Relaxed surfaces of HfZrO4 (P-1)

Miller indices refer to the conventional cell with roughly a = 5.2 Å, b = 5.2 Å, c = 5.3 Å, alpha = 89.8°, beta = 80.1°, gamma = 89.8°. A slab's termination, or an adsorbate's site, needn't be the most stable one. Unless it was free, the lattice is the bulk crystal's, which may come from another functional.

A (1-11) slab with H2O added as an adsorbate (2 H, 6 Hf, 25 O and 6 Zr atoms), relaxed in r2SCAN with the first 12 atoms held:
39
Lattice="6.7556 0 0 3.242 6.563 0 0 0 23.809" pbc="T T F"
O 3.183 4.057 6.252
O 6.95 3.179 6.71
O 4.919 6.433 6.809
O 4.783 2.041 7.223
Zr 4.933 4.158 7.16
Hf 6.795 1.243 7.416
O 8.64 6.229 7.353
Hf 3.467 0.539 7.704
Zr 8.564 4.161 7.673
O 2.01 1.981 8.208
O 6.562 5.123 8.405
O 3.725 4.314 8.751
O 6.547 1.503 9.386
O 3.761 0.789 9.766
O 8.311 3.95 10.014
Zr 1.759 1.733 10.308
O 4.803 6.25 10.444
Hf 6.771 5.308 10.526
O 5.461 3.753 10.811
Hf 3.495 4.711 10.769
Zr 5.307 1.721 11.044
O 8.706 6.096 11.396
O 3.3 2.603 11.534
O 7.224 1.872 11.909
O 6.48 5.764 12.553
O 3.781 4.826 12.842
O 5.068 1.65 13.286
Hf 3.437 2.906 13.605
Zr 8.366 5.797 13.621
O 8.308 3.756 13.711
Hf 7.068 2.047 14.022
O 2.246 1.346 14.148
Zr 5.218 5.828 14.149
O 6.795 0.112 14.56
O 4.534 3.932 15.051
O 6.996 5.731 15.059
H 5.229 3.469 15.606
O 6.697 2.858 15.82
H 7.087 3.717 16.032

A (1-11) slab with H2O added as an adsorbate (2 H, 6 Hf, 25 O and 6 Zr atoms), relaxed in r2SCAN with the first 12 atoms held:
39
Lattice="6.7556 0 0 3.242 6.563 0 0 0 23.809" pbc="T T F"
O 3.183 4.057 6.252
O 6.95 3.179 6.71
O 4.919 6.433 6.809
O 4.783 2.041 7.223
Zr 4.933 4.158 7.16
Hf 6.795 1.243 7.416
O 8.64 6.229 7.353
Hf 3.467 0.539 7.704
Zr 8.564 4.161 7.673
O 2.01 1.981 8.208
O 6.562 5.123 8.405
O 3.725 4.314 8.751
O 6.555 1.494 9.389
O 3.754 0.792 9.766
O 8.308 3.939 10.017
Zr 1.768 1.732 10.303
Hf 6.769 5.297 10.53
O 4.813 6.249 10.471
O 5.455 3.741 10.806
Hf 3.49 4.708 10.773
Zr 5.29 1.713 11.038
O 8.698 6.098 11.374
O 3.299 2.603 11.548
O 7.23 1.879 11.914
O 6.504 5.655 12.572
O 3.726 4.84 12.841
O 5.083 1.606 13.258
Hf 3.49 2.928 13.638
Zr 8.396 5.813 13.627
O 8.323 3.752 13.86
Hf 7.12 2.045 13.96
O 2.267 1.351 14.121
Zr 5.261 5.784 14.178
O 0.097 0.125 14.577
O 4.749 3.878 14.952
O 7.056 5.876 15.063
H 5.613 3.241 15.668
O 6.493 2.598 15.952
H 6.213 1.882 16.528

A (1-11) slab with H2O added as an adsorbate (2 H, 6 Hf, 25 O and 6 Zr atoms), relaxed in r2SCAN with the first 12 atoms held:
39
Lattice="6.7556 0 0 3.242 6.563 0 0 0 23.809" pbc="T T F"
O 3.183 4.057 6.252
O 6.95 3.179 6.71
O 4.919 6.433 6.809
O 4.783 2.041 7.223
Zr 4.933 4.158 7.16
Hf 6.795 1.243 7.416
O 8.64 6.229 7.353
Hf 3.467 0.539 7.704
Zr 8.564 4.161 7.673
O 2.01 1.981 8.208
O 6.562 5.123 8.405
O 3.725 4.314 8.751
O 6.56 1.461 9.386
O 3.756 0.768 9.762
O 8.304 3.936 9.987
Zr 1.765 1.722 10.314
Hf 6.789 5.283 10.531
O 4.827 6.248 10.573
O 5.451 3.753 10.767
Hf 3.502 4.653 10.759
Zr 5.239 1.73 11.01
O 8.768 6.063 11.355
O 3.291 2.63 11.505
O 7.174 2.034 11.873
O 6.623 5.581 12.577
O 3.719 4.821 12.939
O 5.033 1.437 13.119
Zr 8.569 5.787 13.53
O 2.2 1.282 13.775
Hf 7.017 2.196 13.84
Hf 3.589 2.82 13.825
O 8.404 3.77 14.015
Zr 5.283 5.8 14.045
O 5.54 3.659 14.411
O 6.842 0.222 14.579
O 7.108 6.085 15.132
H 3.889 0.431 15.525
O 3.674 2.195 15.755
H 4.359 2.59 16.298

A (1-11) slab with NH3 added as an adsorbate (3 H, 6 Hf, 1 N, 24 O and 6 Zr atoms), relaxed in r2SCAN with the first 12 atoms held:
40
Lattice="6.7556 0 0 3.242 6.563 0 0 0 23.809" pbc="T T F"
O 3.183 4.057 6.252
O 6.95 3.179 6.71
O 4.919 6.433 6.809
O 4.783 2.041 7.223
Zr 4.933 4.158 7.16
Hf 6.795 1.243 7.416
O 8.64 6.229 7.353
Hf 3.467 0.539 7.704
Zr 8.564 4.161 7.673
O 2.01 1.981 8.208
O 6.562 5.123 8.405
O 3.725 4.314 8.751
O 6.573 1.469 9.383
O 3.739 0.793 9.767
O 8.3 3.919 9.995
Zr 1.763 1.739 10.296
O 4.825 6.254 10.516
Hf 6.775 5.28 10.55
O 5.449 3.731 10.8
Hf 3.502 4.709 10.779
Zr 5.266 1.693 10.991
O 8.731 6.065 11.304
O 3.282 2.643 11.536
O 7.217 1.958 11.911
O 6.557 5.599 12.588
O 3.722 4.866 12.935
O 5.006 1.43 13.063
Hf 3.569 2.872 13.587
Zr 8.455 5.819 13.61
Hf 6.98 2.192 13.875
O 8.408 3.746 13.982
O 2.263 1.37 14.1
Zr 5.313 5.851 14.227
O 5.362 3.485 14.523
O 6.811 0.291 14.58
O 7.136 5.948 15.075
N 4.824 5.478 16.564
H 5.084 4.512 16.728
H 3.875 5.646 16.875
H 5.465 6.068 17.081

A (1-11) slab with NH3 added as an adsorbate (3 H, 6 Hf, 1 N, 24 O and 6 Zr atoms), relaxed in r2SCAN with the first 12 atoms held:
40
Lattice="6.7556 0 0 3.242 6.563 0 0 0 23.809" pbc="T T F"
O 3.183 4.057 6.252
O 6.95 3.179 6.71
O 4.919 6.433 6.809
O 4.783 2.041 7.223
Zr 4.933 4.158 7.16
Hf 6.795 1.243 7.416
O 8.64 6.229 7.353
Hf 3.467 0.539 7.704
Zr 8.564 4.161 7.673
O 2.01 1.981 8.208
O 6.562 5.123 8.405
O 3.725 4.314 8.751
O 6.553 1.501 9.387
O 3.753 0.794 9.771
O 8.305 3.94 10.005
Zr 1.742 1.736 10.334
Hf 6.767 5.317 10.518
O 4.802 6.246 10.454
Hf 3.499 4.697 10.743
O 5.456 3.768 10.833
Zr 5.33 1.725 11.052
O 8.709 6.077 11.333
O 3.311 2.625 11.545
O 7.22 1.88 11.935
O 6.508 5.803 12.564
O 3.686 4.913 12.843
O 5.028 1.471 13.209
Zr 8.513 5.832 13.493
Hf 3.491 2.871 13.584
O 8.347 3.796 13.729
Zr 5.205 5.814 14.088
O 2.248 1.388 14.228
Hf 6.955 2.224 14.188
O 5.166 3.695 14.516
O 6.819 0.147 14.576
O 7.069 5.731 15.161
H 7.205 4.875 15.63
N 7.153 2.814 16.175
H 6.33 2.988 16.74
H 7.894 2.494 16.786

A (1-11) slab with NH3 added as an adsorbate (3 H, 6 Hf, 1 N, 24 O and 6 Zr atoms), relaxed in r2SCAN with the first 12 atoms held:
40
Lattice="6.7556 0 0 3.242 6.563 0 0 0 23.809" pbc="T T F"
O 3.183 4.057 6.252
O 6.95 3.179 6.71
O 4.919 6.433 6.809
O 4.783 2.041 7.223
Zr 4.933 4.158 7.16
Hf 6.795 1.243 7.416
O 8.64 6.229 7.353
Hf 3.467 0.539 7.704
Zr 8.564 4.161 7.673
O 2.01 1.981 8.208
O 6.562 5.123 8.405
O 3.725 4.314 8.751
O 6.56 1.49 9.388
O 3.75 0.799 9.763
O 8.297 3.921 10.003
Zr 1.754 1.724 10.314
Hf 6.776 5.294 10.527
O 4.806 6.241 10.455
O 5.459 3.752 10.84
Hf 3.487 4.707 10.761
Zr 5.292 1.704 11.021
O 8.712 6.073 11.316
O 3.295 2.62 11.533
O 7.224 1.9 11.94
O 6.514 5.759 12.544
O 3.696 4.894 12.878
O 5.021 1.458 13.141
Hf 3.52 2.889 13.572
Zr 8.449 5.828 13.594
O 8.352 3.766 13.796
Hf 6.957 2.176 13.991
Zr 5.3 5.829 14.124
O 2.242 1.401 14.187
O 5.233 3.605 14.52
O 6.813 0.203 14.62
O 7.068 5.815 15.071
H 7.249 3.907 16.105
N 7.249 2.888 16.225
H 1.359 2.6 16.665
H 6.48 2.648 16.839

A (1-11) slab with NH3 added as an adsorbate (3 H, 6 Hf, 1 N, 24 O and 6 Zr atoms), relaxed in r2SCAN with the first 12 atoms held:
40
Lattice="6.7556 0 0 3.242 6.563 0 0 0 23.809" pbc="T T F"
O 3.183 4.057 6.252
O 6.95 3.179 6.71
O 4.919 6.433 6.809
O 4.783 2.041 7.223
Zr 4.933 4.158 7.16
Hf 6.795 1.243 7.416
O 8.64 6.229 7.353
Hf 3.467 0.539 7.704
Zr 8.564 4.161 7.673
O 2.01 1.981 8.208
O 6.562 5.123 8.405
O 3.725 4.314 8.751
O 6.565 1.458 9.386
O 3.746 0.779 9.761
O 8.305 3.92 9.991
Zr 1.766 1.721 10.307
Hf 6.791 5.273 10.53
O 4.828 6.247 10.563
O 5.445 3.741 10.777
Hf 3.495 4.677 10.773
Zr 5.249 1.704 11.008
O 8.75 6.067 11.334
O 3.287 2.626 11.539
O 7.182 2.013 11.876
O 6.615 5.546 12.569
O 3.697 4.824 12.942
O 5.025 1.421 13.12
Zr 8.494 5.793 13.634
Hf 3.582 2.855 13.708
O 2.204 1.295 13.81
Hf 7.01 2.164 13.842
O 8.419 3.729 14.094
Zr 5.346 5.8 14.087
O 5.472 3.586 14.446
O 6.835 0.241 14.636
O 7.079 6.017 15.074
H 3.813 1.156 15.861
N 3.645 2.174 15.955
H 2.783 2.293 16.472
H 4.402 2.594 16.48

A (1-11) slab (6 Hf, 24 O and 6 Zr atoms), relaxed in r2SCAN with the first 12 atoms held:
36
Lattice="6.7556 0 0 3.242 6.563 0 0 0 23.809" pbc="T T F"
O 3.183 4.057 6.252
O 6.95 3.179 6.71
O 4.919 6.433 6.809
O 4.783 2.041 7.223
Zr 4.933 4.158 7.16
Hf 6.795 1.243 7.416
O 8.64 6.229 7.353
Hf 3.467 0.539 7.704
Zr 8.564 4.161 7.673
O 2.01 1.981 8.208
O 6.562 5.123 8.405
O 3.725 4.314 8.751
O 6.567 1.475 9.387
O 3.743 0.796 9.762
O 8.297 3.913 10
Zr 1.761 1.724 10.302
Hf 6.78 5.281 10.536
O 4.815 6.244 10.496
O 5.453 3.738 10.813
Hf 3.489 4.701 10.772
Zr 5.265 1.695 11.007
O 8.727 6.069 11.307
O 3.283 2.623 11.546
O 7.214 1.945 11.921
O 6.545 5.663 12.558
O 3.707 4.858 12.903
O 5.017 1.437 13.101
Hf 3.558 2.88 13.605
Zr 8.459 5.82 13.637
Hf 6.987 2.175 13.892
O 8.385 3.752 13.96
O 2.244 1.376 14.079
Zr 5.334 5.824 14.148
O 5.348 3.549 14.5
O 6.832 0.24 14.599
O 7.084 5.926 15.057
